Relaxed structures from a DFT study of Ir on Ta's site at the top of the slip by 1/2[1-11] on (110) in Ta (Im-3m)

They can include metastable forms and reference structures, such as a clean host or a free molecule. Learned potentials proposed many of the starting structures, and made any amorphous part.

A guest at one site (IrTa107), relaxed in r2SCAN with the slip held:
108
Lattice="7.6326 -5.3971 0 1.9081 10.7941 0 -1.4311 0 21.1746" pbc="T T T"
Ta 5.723 -4.048 1.098
Ta 1.91 -1.35 1.097
Ta 4.769 -1.347 1.092
Ta 7.632 -1.348 1.099
Ta 6.678 1.345 1.1
Ta 0.956 1.354 1.092
Ta 3.819 1.354 1.099
Ta 5.723 4.046 1.101
Ta 8.585 4.043 1.094
Ta 2.863 4.051 1.102
Ta 1.909 6.743 1.101
Ta 4.769 6.745 1.093
Ta 3.817 -2.7 3.42
Ta 6.689 -2.702 3.44
Ta 0.002 -0.001 3.432
Ta 2.861 0.013 3.429
Ta 5.729 -0.004 3.449
Ta 1.908 2.707 3.448
Ta 4.769 2.699 3.447
Ta 7.633 2.693 3.449
Ta 6.681 5.383 3.431
Ta 2.854 8.097 3.442
Ta 0.951 5.399 3.451
Ta 3.81 5.401 3.45
Ta 5.703 -4.032 5.718
Ta 1.932 -1.365 5.718
Ta 4.771 -1.358 5.76
Ta 7.633 -1.368 5.78
Ta 0.956 1.331 5.764
Ta 3.819 1.35 5.766
Ta 6.685 1.341 5.78
Ta 5.721 4.046 5.768
Ta 2.855 4.058 5.78
Ta 8.586 4.067 5.768
Ta 1.908 6.768 5.781
Ta 4.768 6.753 5.759
Ir 0.003 0.003 7.958
Ta 6.71 -2.848 8.119
Ta 3.816 -2.7 8.102
Ta 5.715 -0.088 8.126
Ta 2.857 0.016 8.054
Ta 1.923 2.716 8.122
Ta 4.77 2.697 8.111
Ta 7.618 2.683 8.124
Ta 0.954 5.399 8.132
Ta 6.684 5.38 8.054
Ta 3.825 5.484 8.126
Ta 2.829 8.243 8.118
Ta 1.386 0.012 10.495
Ta 8.158 5.384 10.49
Ta 5.256 -2.678 10.564
Ta 4.247 0.008 10.572
Ta 7.135 0.023 10.601
Ta 3.337 2.692 10.59
Ta 6.202 2.706 10.589
Ta 0.482 2.756 10.606
Ta 2.406 5.368 10.6
Ta 5.294 5.398 10.57
Ta 1.426 8.027 10.608
Ta 4.282 8.084 10.563
Ta 3.335 -1.36 12.922
Ta 6.195 -1.35 12.932
Ta -0.481 1.342 12.899
Ta 2.374 1.332 12.913
Ta 5.236 1.35 12.927
Ta 1.433 4.044 12.934
Ta 4.303 4.05 12.925
Ta 7.167 4.065 12.909
Ta 0.474 6.748 12.936
Ta 3.344 6.747 12.932
Ta 6.208 6.756 12.922
Ta 2.391 9.45 12.901
Ta 5.252 -2.7 15.241
Ta 1.431 -0.004 15.239
Ta 4.291 -0.005 15.242
Ta 0.482 2.689 15.241
Ta 3.344 2.693 15.245
Ta 6.196 2.705 15.244
Ta 5.249 5.402 15.24
Ta 8.11 5.401 15.238
Ta 1.426 8.103 15.239
Ta 4.29 8.098 15.242
Ta 7.154 0.001 15.252
Ta 2.386 5.398 15.252
Ta 3.34 -1.349 17.587
Ta 6.205 -1.349 17.59
Ta -0.474 1.348 17.585
Ta 2.385 1.349 17.588
Ta 5.249 1.351 17.594
Ta 1.432 4.047 17.592
Ta 4.29 4.048 17.59
Ta 7.152 4.049 17.587
Ta 0.476 6.746 17.59
Ta 3.338 6.747 17.59
Ta 6.202 6.748 17.586
Ta 2.383 9.443 17.584
Ta 5.248 -2.701 19.93
Ta 1.429 0 19.927
Ta 4.293 0.001 19.933
Ta 7.154 0.002 19.931
Ta 0.477 2.699 19.928
Ta 3.34 2.7 19.933
Ta 6.201 2.698 19.93
Ta 2.383 5.397 19.932
Ta 5.25 5.396 19.929
Ta 8.11 5.395 19.927
Ta 1.431 8.097 19.931
Ta 4.295 8.096 19.924

A guest at one site (IrTa107), relaxed in r2SCAN with the slip held:
108
Lattice="7.6326 -5.3971 0 1.9081 10.7941 0 -1.4311 0 21.1746" pbc="T T T"
Ta 5.731 -4.052 1.103
Ta 7.637 -1.352 1.102
Ta 1.904 -1.345 1.103
Ta 4.769 -1.35 1.076
Ta 6.676 1.345 1.101
Ta 0.955 1.35 1.107
Ta 3.81 1.353 1.101
Ta 2.86 4.047 1.108
Ta 5.724 4.047 1.102
Ta 8.589 4.048 1.109
Ta 1.909 6.746 1.102
Ta 4.773 6.75 1.103
Ta 3.823 -2.692 3.439
Ta 6.668 -2.693 3.415
Ta 2.874 -0.007 3.414
Ta 5.719 -0.007 3.439
Ta 4.762 2.694 3.445
Ta 7.634 2.698 3.444
Ta 0.95 5.387 3.448
Ta 3.815 5.397 3.443
Ta 6.686 5.402 3.446
Ta 2.865 8.106 3.448
Ta 0.012 0.018 3.457
Ta 1.896 2.681 3.459
Ta 5.754 -4.049 5.745
Ir 0.955 1.347 5.724
Ta 3.786 1.351 5.743
Ta 7.645 -1.389 5.752
Ta 1.896 -1.309 5.753
Ta 4.771 -1.35 5.75
Ta 6.666 1.33 5.751
Ta 5.724 4.048 5.758
Ta 8.574 4.029 5.75
Ta 2.874 4.067 5.751
Ta 1.909 6.747 5.754
Ta 4.783 6.766 5.751
Ta 3.813 -2.686 8.089
Ta 6.666 -2.697 8.106
Ta 0.006 0.013 8.055
Ta 2.874 -0.001 8.103
Ta 5.729 -0.016 8.088
Ta 1.903 2.689 8.057
Ta 4.762 2.679 8.087
Ta 7.635 2.706 8.094
Ta 0.952 5.38 8.087
Ta 3.813 5.389 8.094
Ta 6.685 5.414 8.087
Ta 2.865 8.116 8.088
Ta 5.239 -2.702 10.587
Ta 1.432 0 10.556
Ta 4.303 0.004 10.585
Ta 7.155 0.006 10.577
Ta 0.476 2.698 10.558
Ta 3.334 2.695 10.559
Ta 6.205 2.704 10.575
Ta 2.38 5.392 10.577
Ta 5.244 5.396 10.576
Ta 8.116 5.397 10.558
Ta 1.436 8.098 10.578
Ta 4.292 8.091 10.577
Ta 3.34 -1.348 12.928
Ta 6.201 -1.35 12.927
Ta 2.384 1.348 12.92
Ta -0.475 1.35 12.922
Ta 5.246 1.353 12.926
Ta 1.43 4.044 12.923
Ta 4.29 4.048 12.925
Ta 7.158 4.047 12.924
Ta 0.479 6.746 12.929
Ta 3.338 6.745 12.929
Ta 6.202 6.745 12.927
Ta 2.386 9.448 12.923
Ta 5.247 -2.698 15.247
Ta 1.43 0.001 15.243
Ta 4.294 0 15.247
Ta 7.158 -0.002 15.25
Ta 0.478 2.697 15.246
Ta 3.341 2.699 15.243
Ta 6.202 2.697 15.25
Ta 2.386 5.397 15.249
Ta 5.246 5.398 15.246
Ta 8.107 5.398 15.245
Ta 1.43 8.096 15.248
Ta 4.292 8.098 15.249
Ta 6.204 -1.351 17.595
Ta 3.337 -1.348 17.59
Ta 2.384 1.35 17.591
Ta 5.25 1.348 17.593
Ta -0.478 1.35 17.594
Ta 1.435 4.048 17.593
Ta 4.294 4.047 17.591
Ta 7.154 4.047 17.593
Ta 0.478 6.745 17.592
Ta 3.338 6.746 17.593
Ta 6.201 6.747 17.594
Ta 2.382 9.447 17.593
Ta 5.247 -2.698 19.939
Ta 1.43 0 19.937
Ta 4.295 0.001 19.926
Ta 7.156 0 19.936
Ta 0.479 2.7 19.934
Ta 3.341 2.699 19.934
Ta 6.202 2.698 19.936
Ta 2.386 5.396 19.937
Ta 5.246 5.397 19.935
Ta 8.107 5.395 19.935
Ta 1.43 8.096 19.936
Ta 4.292 8.096 19.926

A guest at one site (IrTa107), relaxed in r2SCAN with the slip held:
108
Lattice="7.6326 -5.3971 0 1.9081 10.7941 0 -1.4311 0 21.1746" pbc="T T T"
Ta 5.714 -4.041 1.079
Ta 1.919 -1.357 1.079
Ta 4.765 -1.356 1.098
Ta 7.63 -1.359 1.105
Ta 0.943 1.334 1.127
Ta 3.807 1.344 1.104
Ta 6.681 1.351 1.102
Ta 2.86 4.047 1.103
Ta 5.734 4.054 1.106
Ta 8.597 4.062 1.126
Ta 1.911 6.757 1.105
Ta 4.776 6.753 1.099
Ta 3.816 -2.698 3.428
Ta 6.688 -2.735 3.428
Ir 0 0.001 3.427
Ta 2.828 -0.004 3.427
Ta 5.708 -0.021 3.432
Ta 1.921 2.719 3.432
Ta 4.77 2.698 3.434
Ta 7.619 2.678 3.431
Ta 0.954 5.397 3.433
Ta 3.832 5.417 3.432
Ta 6.713 5.401 3.429
Ta 2.854 8.132 3.429
Ta 4.767 -1.356 5.741
Ta 7.631 -1.359 5.736
Ta 0.944 1.332 5.713
Ta 3.809 1.343 5.736
Ta 6.681 1.352 5.739
Ta 2.859 4.046 5.739
Ta 5.731 4.053 5.737
Ta 8.597 4.064 5.713
Ta 1.91 6.756 5.736
Ta 4.774 6.753 5.741
Ta 5.711 -4.039 5.758
Ta 1.922 -1.357 5.759
Ta 3.816 -2.7 8.103
Ta 6.683 -2.702 8.087
Ta 0 0 8.076
Ta 2.86 -0.003 8.083
Ta 5.726 -0.002 8.087
Ta 1.906 2.691 8.079
Ta 4.77 2.699 8.087
Ta 7.635 2.708 8.079
Ta 0.953 5.398 8.089
Ta 3.815 5.398 8.087
Ta 6.683 5.401 8.084
Ta 2.857 8.098 8.088
Ta 5.251 -2.696 10.579
Ta 1.429 0 10.572
Ta 4.293 0.002 10.575
Ta 7.155 0.001 10.578
Ta 0.479 2.7 10.572
Ta 3.34 2.701 10.575
Ta 6.201 2.696 10.575
Ta 2.385 5.397 10.578
Ta 5.247 5.394 10.575
Ta 8.111 5.397 10.573
Ta 1.428 8.094 10.573
Ta 4.292 8.094 10.579
Ta 3.34 -1.349 12.928
Ta 6.203 -1.35 12.931
Ta -0.476 1.349 12.929
Ta 2.387 1.349 12.927
Ta 5.248 1.349 12.93
Ta 1.432 4.047 12.93
Ta 4.292 4.048 12.928
Ta 7.153 4.048 12.93
Ta 0.477 6.746 12.929
Ta 3.339 6.747 12.929
Ta 6.201 6.746 12.928
Ta 2.384 9.446 12.926
Ta 1.431 0.001 15.25
Ta 3.34 2.698 15.25
Ta 4.292 8.096 15.246
Ta 5.249 -2.7 15.252
Ta 4.295 -0.001 15.251
Ta 7.156 0 15.25
Ta 0.479 2.698 15.251
Ta 6.2 2.698 15.252
Ta 2.384 5.396 15.25
Ta 5.247 5.397 15.251
Ta 8.109 5.398 15.253
Ta 1.429 8.098 15.25
Ta 3.34 -1.349 17.59
Ta 6.203 -1.349 17.598
Ta -0.476 1.35 17.598
Ta 2.386 1.349 17.598
Ta 5.248 1.349 17.598
Ta 1.432 4.047 17.598
Ta 4.292 4.047 17.598
Ta 7.154 4.048 17.599
Ta 0.477 6.746 17.598
Ta 3.338 6.747 17.59
Ta 6.201 6.747 17.6
Ta 2.385 9.444 17.6
Ta 5.251 -2.703 19.941
Ta 1.425 0.002 19.941
Ta 4.291 -0.003 19.938
Ta 7.156 0 19.94
Ta 0.475 2.694 19.949
Ta 3.339 2.699 19.94
Ta 6.203 2.702 19.949
Ta 2.387 5.4 19.938
Ta 5.253 5.395 19.941
Ta 1.428 8.1 19.941
Ta 4.294 8.095 19.917
Ta 8.11 5.397 19.951

A guest at one site (IrTa107), relaxed in r2SCAN with the slip held:
108
Lattice="7.6326 -5.3971 0 1.9081 10.7941 0 -1.4311 0 21.1746" pbc="T T T"
Ta 5.765 -4.044 1.091
Ta 7.642 -1.386 1.089
Ta 1.899 -1.312 1.09
Ta 4.77 -1.349 1.092
Ir 0.955 1.349 1.092
Ta 3.776 1.346 1.09
Ta 6.664 1.33 1.089
Ta 5.724 4.048 1.09
Ta 8.572 4.026 1.089
Ta 2.877 4.069 1.09
Ta 1.908 6.746 1.09
Ta 4.785 6.766 1.091
Ta 3.822 -2.693 3.423
Ta 6.668 -2.691 3.443
Ta 0.012 0.015 3.392
Ta 2.872 -0.007 3.443
Ta 5.718 -0.006 3.423
Ta 1.897 2.684 3.394
Ta 4.761 2.693 3.415
Ta 7.634 2.701 3.419
Ta 0.951 5.388 3.417
Ta 3.815 5.395 3.419
Ta 6.689 5.402 3.417
Ta 2.865 8.105 3.417
Ta 5.732 -4.051 5.738
Ta 7.636 -1.353 5.739
Ta 1.905 -1.345 5.739
Ta 0.953 1.349 5.727
Ta 6.676 1.347 5.738
Ta 3.808 1.353 5.736
Ta 2.859 4.046 5.732
Ta 5.725 4.048 5.737
Ta 8.59 4.049 5.732
Ta 1.908 6.746 5.738
Ta 4.773 6.748 5.738
Ta 4.77 -1.349 5.758
Ta 3.816 -2.7 8.096
Ta 6.68 -2.699 8.09
Ta 0.001 -0.001 8.091
Ta 2.862 0.001 8.088
Ta 5.724 -0.002 8.097
Ta 1.908 2.701 8.09
Ta 4.77 2.699 8.089
Ta 7.631 2.701 8.09
Ta 0.954 5.401 8.091
Ta 3.816 5.396 8.09
Ta 6.68 5.396 8.089
Ta 2.86 8.093 8.091
Ta 5.247 -2.698 10.58
Ta 1.431 0 10.579
Ta 4.294 0 10.58
Ta 7.157 0 10.582
Ta 0.478 2.697 10.581
Ta 3.342 2.699 10.579
Ta 6.203 2.699 10.58
Ta 2.386 5.396 10.582
Ta 5.245 5.397 10.578
Ta 8.107 5.397 10.582
Ta 1.43 8.095 10.582
Ta 4.292 8.098 10.58
Ta 6.204 -1.351 12.935
Ta 3.338 -1.349 12.929
Ta 2.385 1.35 12.933
Ta 5.25 1.349 12.932
Ta -0.478 1.35 12.937
Ta 1.435 4.047 12.933
Ta 4.294 4.048 12.93
Ta 7.154 4.047 12.932
Ta 0.478 6.744 12.931
Ta 3.337 6.747 12.932
Ta 6.2 6.747 12.933
Ta 2.382 9.447 12.934
Ta 4.294 0 15.248
Ta 4.292 8.096 15.248
Ta 5.247 -2.698 15.258
Ta 1.43 -0.001 15.258
Ta 7.157 0.001 15.255
Ta 0.479 2.699 15.257
Ta 3.341 2.7 15.256
Ta 6.202 2.698 15.255
Ta 2.386 5.397 15.257
Ta 5.246 5.397 15.255
Ta 8.107 5.396 15.257
Ta 1.431 8.094 15.256
Ta 6.205 -1.352 17.603
Ta 3.34 -1.349 17.58
Ta -0.477 1.349 17.614
Ta 5.244 1.347 17.601
Ta 2.379 1.352 17.603
Ta 1.428 4.043 17.611
Ta 4.293 4.048 17.601
Ta 7.158 4.051 17.61
Ta 0.477 6.746 17.602
Ta 3.343 6.749 17.601
Ta 6.208 6.743 17.603
Ta 2.382 9.448 17.603
Ta 5.234 -2.689 19.915
Ta 1.446 -0.01 19.916
Ta 4.288 -0.006 19.936
Ta 7.152 -0.009 19.943
Ta 3.33 2.693 19.942
Ta 6.203 2.702 19.938
Ta 2.383 5.394 19.938
Ta 5.257 5.403 19.943
Ta 1.434 8.106 19.942
Ta 4.299 8.101 19.937
Ta 0.464 2.681 19.967
Ta 8.123 5.413 19.966

A guest at one site (IrTa107), relaxed in r2SCAN with the slip held:
108
Lattice="7.6326 -5.3971 0 1.9081 10.7941 0 -1.4311 0 21.1746" pbc="T T T"
Ta 5.731 -4.042 1.082
Ta 4.783 -1.359 1.103
Ta 7.627 -1.355 1.081
Ta 1.921 -1.333 1.053
Ta 3.804 1.332 1.053
Ta 6.668 1.343 1.075
Ta 0.941 1.359 1.103
Ta 2.86 4.037 1.076
Ta 5.722 4.045 1.078
Ta 8.596 4.053 1.076
Ta 1.909 6.749 1.078
Ta 4.774 6.757 1.076
Ta 3.813 -2.694 3.419
Ta 6.679 -2.699 3.443
Ta 0.006 -0.002 3.419
Ta 2.862 0 3.409
Ta 5.719 0.003 3.419
Ta 1.912 2.693 3.419
Ta 4.768 2.695 3.41
Ta 7.633 2.698 3.422
Ta 0.951 5.394 3.421
Ta 3.816 5.397 3.42
Ta 6.681 5.399 3.421
Ta 2.864 8.1 3.41
Ta 4.771 -1.351 5.739
Ta 1.907 -1.349 5.742
Ta 0.954 1.349 5.74
Ta 3.818 1.349 5.742
Ta 6.68 1.349 5.743
Ta 2.863 4.047 5.742
Ta 5.723 4.047 5.742
Ta 8.585 4.049 5.743
Ta 1.908 6.749 5.741
Ta 4.769 6.747 5.742
Ta 5.722 -4.048 5.75
Ta 7.635 -1.349 5.75
Ta 3.814 -2.699 8.094
Ta 6.681 -2.7 8.098
Ta 0 0.002 8.096
Ta 2.864 0.001 8.095
Ta 5.726 -0.002 8.094
Ta 1.911 2.698 8.096
Ta 4.772 2.697 8.096
Ta 7.632 2.699 8.096
Ta 0.956 5.397 8.096
Ta 3.815 5.397 8.097
Ta 6.675 5.397 8.095
Ta 2.859 8.098 8.096
Ta 5.245 -2.697 10.582
Ta 1.43 -0.001 10.585
Ta 4.294 -0.002 10.585
Ta 7.159 0 10.585
Ta 0.48 2.699 10.586
Ta 3.342 2.696 10.584
Ta 6.202 2.698 10.584
Ta 2.387 5.397 10.583
Ta 5.245 5.397 10.584
Ta 8.108 5.399 10.586
Ta 1.43 8.097 10.585
Ta 4.291 8.096 10.584
Ta 3.339 -1.349 12.94
Ta 6.204 -1.349 12.93
Ta 2.386 1.349 12.938
Ta 5.249 1.348 12.937
Ta -0.478 1.351 12.941
Ta 1.432 4.047 12.938
Ta 4.293 4.046 12.939
Ta 7.154 4.048 12.937
Ta 0.479 6.747 12.938
Ta 3.339 6.747 12.938
Ta 6.199 6.746 12.93
Ta 2.383 9.445 12.939
Ta 5.247 -2.699 15.237
Ta 1.431 0 15.271
Ta 4.287 0.002 15.261
Ta 7.153 -0.002 15.259
Ta 0.481 2.694 15.261
Ta 3.337 2.694 15.27
Ta 6.201 2.699 15.258
Ta 2.386 5.397 15.26
Ta 5.25 5.4 15.259
Ta 8.115 5.394 15.261
Ta 1.434 8.099 15.27
Ta 4.29 8.101 15.261
Ta 3.352 -1.359 17.577
Ta 6.195 -1.355 17.598
Ta 2.373 1.333 17.627
Ta 5.238 1.344 17.604
Ta -0.49 1.359 17.578
Ta 1.428 4.037 17.604
Ta 4.293 4.045 17.602
Ta 7.166 4.054 17.605
Ta 0.479 6.749 17.602
Ta 3.342 6.757 17.605
Ta 6.207 6.753 17.599
Ta 2.397 9.462 17.627
Ta 5.247 -2.699 19.927
Ir 1.431 0 19.927
Ta 4.253 -0.005 19.926
Ta 7.141 -0.019 19.927
Ta 0.487 2.662 19.927
Ta 3.354 2.718 19.927
Ta 6.201 2.699 19.927
Ta 2.385 5.397 19.927
Ta 5.262 5.416 19.928
Ta 8.15 5.402 19.928
Ta 1.416 8.076 19.928
Ta 4.284 8.132 19.928
